Relaxed structures: Cu2CdIn2Se5

Biaxial strain was applied to Cu2CdIn2Se5 in the (001) plane. Positive strain is tensile. Indices refer to the conventional cell of the ordered crystal (Cm). The atoms and the rest of the lattice relaxed, so that the only stress is the imposed one.

Cu2CdIn2Se5 (Cm), relaxed in PBEsol:
{"group": "Cm", "cell": {"a": 21.487, "b": 4.134, "c": 5.81, "beta": 105.63}, "sites": [["Cd", "2a", 0.0999, 0.5, 0.5815], ["Cu", "2a", 0.0003, 0, 0.9986], ["Cu", "2a", 0.3087, 0.5, 0.799], ["In", "2a", 0.206, 0, 0.1802], ["In", "2a", 0.4052, 0, 0.3895], ["Se", "2a", 0.0019, 0.5, 0.2037], ["Se", "2a", 0.0961, 0, 0.8576], ["Se", "2a", 0.2125, 0.5, 0.4678], ["Se", "2a", 0.3054, 0, 0.0049], ["Se", "2a", 0.405, 0.5, 0.6685]]}

Cu2CdIn2Se5 (Cm), relaxed in HSE06:
{"group": "Cm", "cell": {"a": 21.704, "b": 4.178, "c": 5.877, "beta": 105.67}, "sites": [["Cd", "2a", 0.4009, 0, 0.4176], ["Cu", "2a", 0.1917, 0, 0.2023], ["Cu", "2a", 0.4995, 0.5, 0.0006], ["In", "2a", 0.0946, 0.5, 0.6106], ["In", "2a", 0.2934, 0.5, 0.8187], ["Se", "2a", 0.0953, 0, 0.342], ["Se", "2a", 0.1946, 0.5, 0.9853], ["Se", "2a", 0.2893, 0, 0.5415], ["Se", "2a", 0.4009, 0.5, 0.1405], ["Se", "2a", 0.4989, 0, 0.7897]]}

Cu2CdIn2Se5 (Cm), -1.6% biaxial strain in the (001) plane, relaxed in r2SCAN:
{"group": "Cm", "cell": {"a": 21.303, "b": 4.095, "c": 5.974, "beta": 105.69}, "sites": [["Cd", "2a", 0.0995, 0.5, 0.5814], ["Cu", "2a", 0.3086, 0.5, 0.7992], ["Cu", "2a", 0.4997, 0.5, 0.9971], ["In", "2a", 0.2058, 0, 0.1808], ["In", "2a", 0.405, 0, 0.389], ["Se", "2a", 0.0019, 0.5, 0.2076], ["Se", "2a", 0.097, 0, 0.8587], ["Se", "2a", 0.2127, 0.5, 0.4637], ["Se", "2a", 0.3056, 0, 0.0106], ["Se", "2a", 0.4051, 0.5, 0.6632]]}

Cu2CdIn2Se5 (Cm), -1.6% biaxial strain in the (001) plane, relaxed in PBEsol:
{"group": "Cm", "cell": {"a": 21.143, "b": 4.068, "c": 5.93, "beta": 105.68}, "sites": [["Cd", "2a", 0.0998, 0.5, 0.5811], ["Cu", "2a", 0.3084, 0.5, 0.7993], ["Cu", "2a", 0.4998, 0.5, 0.9976], ["In", "2a", 0.2056, 0, 0.1802], ["In", "2a", 0.405, 0, 0.3894], ["Se", "2a", 0.0024, 0.5, 0.2053], ["Se", "2a", 0.0959, 0, 0.8566], ["Se", "2a", 0.2131, 0.5, 0.4671], ["Se", "2a", 0.3057, 0, 0.0069], ["Se", "2a", 0.4052, 0.5, 0.6676]]}

Cu2CdIn2Se5 (Cm), -1.6% biaxial strain in the (001) plane, relaxed in HSE06:
{"group": "Cm", "cell": {"a": 21.359, "b": 4.112, "c": 5.991, "beta": 105.72}, "sites": [["Cd", "2a", 0.0992, 0.5, 0.5824], ["Cu", "2a", 0.3082, 0.5, 0.7984], ["Cu", "2a", 0.4999, 0.5, 0.9978], ["In", "2a", 0.2061, 0, 0.1811], ["In", "2a", 0.4053, 0, 0.3892], ["Se", "2a", 0.0017, 0.5, 0.2118], ["Se", "2a", 0.0986, 0, 0.8586], ["Se", "2a", 0.2113, 0.5, 0.4582], ["Se", "2a", 0.3057, 0, 0.0164], ["Se", "2a", 0.4049, 0.5, 0.6573]]}

Cu2CdIn2Se5 (Cm), -0.8% biaxial strain in the (001) plane, relaxed in r2SCAN:
{"group": "Cm", "cell": {"a": 21.476, "b": 4.129, "c": 5.914, "beta": 105.66}, "sites": [["Cd", "2a", 0.4005, 0, 0.4186], ["Cu", "2a", 0, 0, 0.0024], ["Cu", "2a", 0.1913, 0, 0.201], ["In", "2a", 0.0949, 0.5, 0.6109], ["In", "2a", 0.2939, 0.5, 0.8191], ["Se", "2a", 0.095, 0, 0.3364], ["Se", "2a", 0.1945, 0.5, 0.9902], ["Se", "2a", 0.2876, 0, 0.5361], ["Se", "2a", 0.4028, 0.5, 0.1408], ["Se", "2a", 0.4984, 0, 0.7932]]}

Cu2CdIn2Se5 (Cm), -0.8% biaxial strain in the (001) plane, relaxed in PBEsol:
{"group": "Cm", "cell": {"a": 21.315, "b": 4.101, "c": 5.87, "beta": 105.66}, "sites": [["Cd", "2a", 0.0998, 0.5, 0.5813], ["Cu", "2a", 0.0001, 0, 0.9981], ["Cu", "2a", 0.3085, 0.5, 0.7992], ["In", "2a", 0.2058, 0, 0.1802], ["In", "2a", 0.4051, 0, 0.3895], ["Se", "2a", 0.0021, 0.5, 0.2045], ["Se", "2a", 0.096, 0, 0.8571], ["Se", "2a", 0.2128, 0.5, 0.4674], ["Se", "2a", 0.3056, 0, 0.0059], ["Se", "2a", 0.4051, 0.5, 0.668]]}

Cu2CdIn2Se5 (Cm), -0.8% biaxial strain in the (001) plane, relaxed in HSE06:
{"group": "Cm", "cell": {"a": 21.532, "b": 4.145, "c": 5.934, "beta": 105.7}, "sites": [["Cd", "2a", 0.4009, 0, 0.4176], ["Cu", "2a", 0.1917, 0, 0.2019], ["Cu", "2a", 0.4998, 0.5, 0.0014], ["In", "2a", 0.0947, 0.5, 0.6107], ["In", "2a", 0.2937, 0.5, 0.8188], ["Se", "2a", 0.0952, 0, 0.3423], ["Se", "2a", 0.1944, 0.5, 0.9844], ["Se", "2a", 0.289, 0, 0.5417], ["Se", "2a", 0.4011, 0.5, 0.141], ["Se", "2a", 0.4986, 0, 0.789]]}

Cu2CdIn2Se5 (Cm), +0.8% biaxial strain in the (001) plane, relaxed in r2SCAN:
{"group": "Cm", "cell": {"a": 21.786, "b": 4.195, "c": 5.794, "beta": 105.24}, "sites": [["Cd", "2a", 0.4006, 0, 0.3827], ["Cu", "2a", 0.1911, 0, 0.1807], ["Cu", "2a", 0.4995, 0.5, 0.9976], ["In", "2a", 0.0948, 0.5, 0.5789], ["In", "2a", 0.2934, 0.5, 0.768], ["Se", "2a", 0.0952, 0, 0.8548], ["Se", "2a", 0.1948, 0.5, 0.3975], ["Se", "2a", 0.2882, 0, 0.041], ["Se", "2a", 0.4025, 0.5, 0.6652], ["Se", "2a", 0.4989, 0, 0.203]]}

Cu2CdIn2Se5 (Cm), +0.8% biaxial strain in the (001) plane, relaxed in PBEsol:
{"group": "Cm", "cell": {"a": 21.62, "b": 4.167, "c": 5.749, "beta": 105.22}, "sites": [["Cd", "2a", 0.4001, 0, 0.3819], ["Cu", "2a", 0.1912, 0, 0.1811], ["Cu", "2a", 0.4994, 0.5, 0.9979], ["In", "2a", 0.0948, 0.5, 0.5791], ["In", "2a", 0.2938, 0.5, 0.7679], ["Se", "2a", 0.0951, 0, 0.8591], ["Se", "2a", 0.1948, 0.5, 0.3934], ["Se", "2a", 0.2877, 0, 0.0437], ["Se", "2a", 0.4038, 0.5, 0.6657], ["Se", "2a", 0.4983, 0, 0.1996]]}

Cu2CdIn2Se5 (Cm), +0.8% biaxial strain in the (001) plane, relaxed in HSE06:
{"group": "Cm", "cell": {"a": 21.837, "b": 4.212, "c": 5.818, "beta": 105.23}, "sites": [["Cd", "2a", 0.401, 0, 0.3844], ["Cu", "2a", 0.1916, 0, 0.1805], ["Cu", "2a", 0.4993, 0.5, 0.9988], ["In", "2a", 0.0946, 0.5, 0.5786], ["In", "2a", 0.2931, 0.5, 0.7676], ["Se", "2a", 0.0954, 0, 0.8491], ["Se", "2a", 0.1947, 0.5, 0.4033], ["Se", "2a", 0.2896, 0, 0.0378], ["Se", "2a", 0.4007, 0.5, 0.6613], ["Se", "2a", 0.4991, 0, 0.2078]]}

Cu2CdIn2Se5 (Cm), +1.6% biaxial strain in the (001) plane, relaxed in r2SCAN:
{"group": "Cm", "cell": {"a": 21.913, "b": 4.229, "c": 5.733, "beta": 104.74}, "sites": [["Cd", "2a", 0.4006, 0, 0.3828], ["Cu", "2a", 0.191, 0, 0.1801], ["Cu", "2a", 0.4993, 0.5, 0.9977], ["In", "2a", 0.0948, 0.5, 0.5788], ["In", "2a", 0.2932, 0.5, 0.7677], ["Se", "2a", 0.0953, 0, 0.8554], ["Se", "2a", 0.1949, 0.5, 0.3969], ["Se", "2a", 0.2884, 0, 0.0419], ["Se", "2a", 0.4023, 0.5, 0.6654], ["Se", "2a", 0.4991, 0, 0.2027]]}

Cu2CdIn2Se5 (Cm), +1.6% biaxial strain in the (001) plane, relaxed in PBEsol:
{"group": "Cm", "cell": {"a": 21.745, "b": 4.2, "c": 5.686, "beta": 104.71}, "sites": [["Cd", "2a", 0.4001, 0, 0.382], ["Cu", "2a", 0.1911, 0, 0.1805], ["Cu", "2a", 0.4992, 0.5, 0.998], ["In", "2a", 0.0948, 0.5, 0.579], ["In", "2a", 0.2937, 0.5, 0.7676], ["Se", "2a", 0.0952, 0, 0.8598], ["Se", "2a", 0.1949, 0.5, 0.3927], ["Se", "2a", 0.288, 0, 0.0446], ["Se", "2a", 0.4037, 0.5, 0.666], ["Se", "2a", 0.4986, 0, 0.1992]]}

Cu2CdIn2Se5 (Cm), +1.6% biaxial strain in the (001) plane, relaxed in HSE06:
{"group": "Cm", "cell": {"a": 21.964, "b": 4.245, "c": 5.759, "beta": 104.74}, "sites": [["Cd", "2a", 0.401, 0, 0.3846], ["Cu", "2a", 0.1915, 0, 0.18], ["Cu", "2a", 0.4991, 0.5, 0.9993], ["In", "2a", 0.0946, 0.5, 0.5786], ["In", "2a", 0.2929, 0.5, 0.7672], ["Se", "2a", 0.0955, 0, 0.8496], ["Se", "2a", 0.1948, 0.5, 0.4026], ["Se", "2a", 0.2898, 0, 0.0385], ["Se", "2a", 0.4004, 0.5, 0.6614], ["Se", "2a", 0.4994, 0, 0.2076]]}

Cu2CdIn2Se5 (Cm), +1.6% biaxial strain in the (001) plane, other dimensions held, relaxed in r2SCAN:
{"group": "Cm", "cell": {"a": 21.915, "b": 4.229, "c": 5.862, "beta": 105.11}, "sites": [["Cd", "2a", 0.4006, 0, 0.3837], ["Cu", "2a", 0.1911, 0, 0.1799], ["Cu", "2a", 0.4995, 0.5, 0.9982], ["In", "2a", 0.0947, 0.5, 0.5788], ["In", "2a", 0.2933, 0.5, 0.7677], ["Se", "2a", 0.0953, 0, 0.8539], ["Se", "2a", 0.1949, 0.5, 0.3983], ["Se", "2a", 0.2884, 0, 0.0395], ["Se", "2a", 0.4023, 0.5, 0.6649], ["Se", "2a", 0.4991, 0, 0.2045]]}

Cu2CdIn2Se5 (Cm), +1.6% biaxial strain in the (001) plane, other dimensions held, relaxed in PBEsol:
{"group": "Cm", "cell": {"a": 21.749, "b": 4.2, "c": 5.817, "beta": 105.09}, "sites": [["Cd", "2a", 0.4001, 0, 0.383], ["Cu", "2a", 0.1911, 0, 0.1804], ["Cu", "2a", 0.4994, 0.5, 0.9981], ["In", "2a", 0.0947, 0.5, 0.5789], ["In", "2a", 0.2936, 0.5, 0.7677], ["Se", "2a", 0.0952, 0, 0.8586], ["Se", "2a", 0.1949, 0.5, 0.3939], ["Se", "2a", 0.2879, 0, 0.0425], ["Se", "2a", 0.4037, 0.5, 0.6657], ["Se", "2a", 0.4985, 0, 0.2006]]}

Cu2CdIn2Se5 (Cm), +1.6% biaxial strain in the (001) plane, other dimensions held, relaxed in HSE06:
{"group": "Cm", "cell": {"a": 21.967, "b": 4.245, "c": 5.884, "beta": 105.1}, "sites": [["Cd", "2a", 0.4008, 0, 0.3851], ["Cu", "2a", 0.1915, 0, 0.1797], ["Cu", "2a", 0.4994, 0.5, 0.0002], ["In", "2a", 0.0945, 0.5, 0.5786], ["In", "2a", 0.293, 0.5, 0.7671], ["Se", "2a", 0.0955, 0, 0.8477], ["Se", "2a", 0.1948, 0.5, 0.4046], ["Se", "2a", 0.2898, 0, 0.0358], ["Se", "2a", 0.4004, 0.5, 0.6605], ["Se", "2a", 0.4993, 0, 0.21]]}
